Relaxed surfaces of Mg5ZnO6 (C2/m)

Miller indices refer to the conventional cell with roughly a = 5.2 Å, b = 9.1 Å, c = 5.2 Å, beta = 109.6°. A slab's termination, or an adsorbate's site, needn't be the most stable one. Unless it was free, the lattice is the bulk crystal's, which may come from another functional.

A (131) slab (25 Mg, 30 O and 5 Zn atoms), relaxed in r2SCAN:
60
Lattice="6.6521 0 0 2.663 7.988 0 0 0 22.7846" pbc="T T F"
O 4.654 0.665 7.114
O 5.998 4.658 7.149
Mg 2.661 1.333 7.202
O 7.316 1.997 7.153
Mg 5.323 2.669 7.192
O 3.327 3.315 7.157
Mg 1.347 3.995 7.183
Zn 3.993 5.325 7.197
O 8.639 5.996 7.154
Mg 6.641 6.655 7.192
O 4.664 7.335 7.161
Mg 2.663 7.983 7.195
Zn 4.657 0.663 9.263
O 2.64 1.342 9.284
Mg 7.31 2 9.276
O 5.333 2.689 9.282
Mg 3.326 3.332 9.284
O 1.333 3.996 9.257
Mg 5.988 4.662 9.28
O 3.989 5.324 9.318
Mg 1.999 5.99 9.279
O 6.647 6.63 9.282
Mg 4.666 7.317 9.275
O 2.683 7.979 9.28
Mg 0 0 11.392
O 4.653 0.663 11.413
Mg 2.662 1.329 11.39
O 0.658 1.971 11.388
Mg 5.33 2.658 11.381
O 3.346 3.318 11.39
Zn 1.331 3.994 11.392
O 5.969 4.67 11.395
Mg 3.985 5.33 11.404
O 8.657 6.017 11.396
Mg 6.653 6.659 11.395
O 4.662 7.325 11.372
O 6.632 0.009 13.505
Mg 4.649 0.671 13.51
O 2.668 1.358 13.503
Mg 7.316 1.998 13.505
O 5.326 2.664 13.466
Mg 3.328 3.326 13.505
O 7.982 3.992 13.528
Mg 5.989 4.656 13.501
O 3.982 5.299 13.503
Mg 2.005 5.988 13.509
O 6.675 6.646 13.501
Zn 4.658 7.325 13.522
Mg 6.652 0.005 15.589
O 4.651 0.653 15.624
Mg 2.674 1.333 15.593
O 0.676 1.992 15.631
Zn 5.322 2.663 15.587
O 3.317 3.33 15.635
Mg 7.969 3.993 15.602
O 5.988 4.673 15.627
Mg 3.993 5.319 15.592
O 1.999 5.991 15.632
Mg 6.654 6.655 15.583
O 4.661 7.323 15.671

A (10-1) slab (25 Mg, 30 O and 5 Zn atoms), relaxed in r2SCAN:
60
Lattice="5.9494 0 0 0 8.9251 0 0 0 22.8029" pbc="T T F"
O 2.974 0 7.119
O 5.949 0 7.171
Mg 1.487 1.495 7.204
Mg 4.462 1.477 7.209
O 2.983 2.965 7.166
O 5.941 2.968 7.159
Zn 1.487 4.463 7.199
Mg 4.461 4.463 7.184
O 2.983 5.96 7.166
O 5.941 5.957 7.159
Mg 1.487 7.43 7.204
Mg 4.462 7.448 7.209
Mg 0.002 0 9.28
Zn 2.973 0 9.274
O 1.473 1.506 9.289
O 4.477 1.506 9.293
Mg 0 2.99 9.289
Mg 2.975 2.977 9.289
O 1.487 4.463 9.329
O 4.462 4.463 9.263
Mg 0 5.935 9.289
Mg 2.975 5.949 9.289
O 1.473 7.419 9.289
O 4.477 7.419 9.293
O 0.001 0 11.373
O 2.975 0 11.43
Mg 1.488 1.475 11.401
Mg 4.463 1.487 11.401
O 0.014 2.956 11.404
O 2.962 2.956 11.399
Mg 1.488 4.463 11.401
Zn 4.463 4.463 11.401
O 0.014 5.969 11.404
O 2.962 5.969 11.399
Mg 4.463 7.438 11.401
Mg 1.488 7.451 11.401
Zn 0.003 0 13.529
Mg 2.974 0 13.523
O 1.503 1.506 13.514
O 4.448 1.506 13.51
Mg 0.001 2.977 13.514
Mg 2.976 2.99 13.514
O 1.488 4.463 13.473
O 4.463 4.463 13.54
Mg 0.001 5.949 13.514
Mg 2.976 5.935 13.514
O 1.503 7.419 13.514
O 4.448 7.419 13.51
O 2.977 0 15.632
Mg 1.489 1.495 15.599
Mg 4.464 1.477 15.594
O 2.984 2.968 15.644
O 5.943 2.965 15.637
Zn 1.489 4.463 15.604
Mg 4.464 4.463 15.619
O 2.984 5.957 15.644
O 5.943 5.96 15.637
Mg 1.489 7.43 15.599
Mg 4.464 7.448 15.594
O 0.002 0 15.684
